Relaxed surfaces of N3Ti4Zn2 (P-3m1)

Miller indices refer to the conventional cell with roughly a = 3.0 Å, c = 13.3 Å. A slab's termination, or an adsorbate's site, needn't be the most stable one. Unless it was free, the lattice is the bulk crystal's, which may come from another functional.

A (0001) slab (3 N, 4 Ti and 2 Zn atoms), relaxed in RPBE:
9
Lattice="3.0094 0 0 -1.5047 2.6062 0 0 0 26.453" pbc="T T F"
Zn 1.505 0.869 7.406
Ti 0 0 9.594
N 0 1.737 10.727
Ti 1.505 0.869 11.963
N 0 0 13.227
Ti 0 1.737 14.49
N 1.505 0.869 15.726
Ti 0 0 16.859
Zn 0 1.737 19.047

A (0001) slab with CO added as an adsorbate (1 C, 9 N, 1 O, 12 Ti and 6 Zn atoms), relaxed in RPBE with the first 18 atoms held:
29
Lattice="0 5.2124 0 -4.514 2.6062 0 0 0 26.453" pbc="T T F"
Zn -1.505 0.869 6.156
Zn -3.009 3.475 6.156
Zn 0 3.475 6.156
Ti 0 0 8.344
Ti -1.505 2.606 8.344
Ti -3.009 5.212 8.344
N -3.009 1.737 9.477
N 0 1.737 9.477
N -1.505 4.344 9.477
Ti -1.505 0.869 10.713
Ti -3.009 3.475 10.713
Ti 0 3.475 10.713
N 0 0 11.977
N -1.505 2.606 11.977
N -3.009 5.212 11.977
Ti -3.009 1.737 13.24
Ti 0 1.737 13.24
Ti -1.505 4.344 13.24
N -3.004 3.478 14.474
N -0.003 3.476 14.474
N -1.506 6.077 14.474
Ti -1.504 2.613 15.609
Ti -3.002 5.209 15.61
Ti -0.006 5.209 15.603
Zn -3.024 1.746 17.752
Zn -4.511 4.327 17.752
Zn -1.494 4.351 17.823
C -1.47 4.354 19.831
O -1.452 4.357 20.987

A (0001) slab with CO added as an adsorbate (1 C, 9 N, 1 O, 12 Ti and 6 Zn atoms), relaxed in RPBE with the first 18 atoms held:
29
Lattice="0 5.2124 0 -4.514 2.6062 0 0 0 26.453" pbc="T T F"
Zn -1.505 0.869 6.156
Zn -3.009 3.475 6.156
Zn 0 3.475 6.156
Ti 0 0 8.344
Ti -1.505 2.606 8.344
Ti -3.009 5.212 8.344
N -3.009 1.737 9.477
N 0 1.737 9.477
N -1.505 4.344 9.477
Ti -1.505 0.869 10.713
Ti -3.009 3.475 10.713
Ti 0 3.475 10.713
N 0 0 11.977
N -1.505 2.606 11.977
N -3.009 5.212 11.977
Ti -3.009 1.737 13.24
Ti 0 1.737 13.24
Ti -1.505 4.344 13.24
N -1.502 0.867 14.468
N -3.007 3.478 14.469
N -0.002 3.471 14.469
Ti -4.51 2.604 15.573
Ti -1.501 2.61 15.619
Ti -3.011 5.208 15.619
Zn -2.933 1.693 17.783
Zn -0.055 1.824 17.833
Zn -1.607 4.348 17.833
C -1.033 0.596 19.447
O -1.011 0.584 20.62

A (0001) slab (9 N, 12 Ti and 6 Zn atoms), relaxed in RPBE with the first 18 atoms held:
27
Lattice="0 5.2124 0 -4.514 2.6062 0 0 0 26.453" pbc="T T F"
Zn -1.505 0.869 6.156
Zn -3.009 3.475 6.156
Zn 0 3.475 6.156
Ti 0 0 8.344
Ti -1.505 2.606 8.344
Ti -3.009 5.212 8.344
N -3.009 1.737 9.477
N 0 1.737 9.477
N -1.505 4.344 9.477
Ti -1.505 0.869 10.713
Ti -3.009 3.475 10.713
Ti 0 3.475 10.713
N 0 0 11.977
N -1.505 2.606 11.977
N -3.009 5.212 11.977
Ti -3.009 1.737 13.24
Ti 0 1.737 13.24
Ti -1.505 4.344 13.24
N -3.008 3.476 14.475
N -0.001 3.475 14.475
N -1.505 6.08 14.475
Ti -1.504 2.608 15.608
Ti -3.007 5.211 15.608
Ti -0.001 5.211 15.606
Zn -4.513 4.335 17.785
Zn -1.497 4.349 17.801
Zn -3.017 6.953 17.785
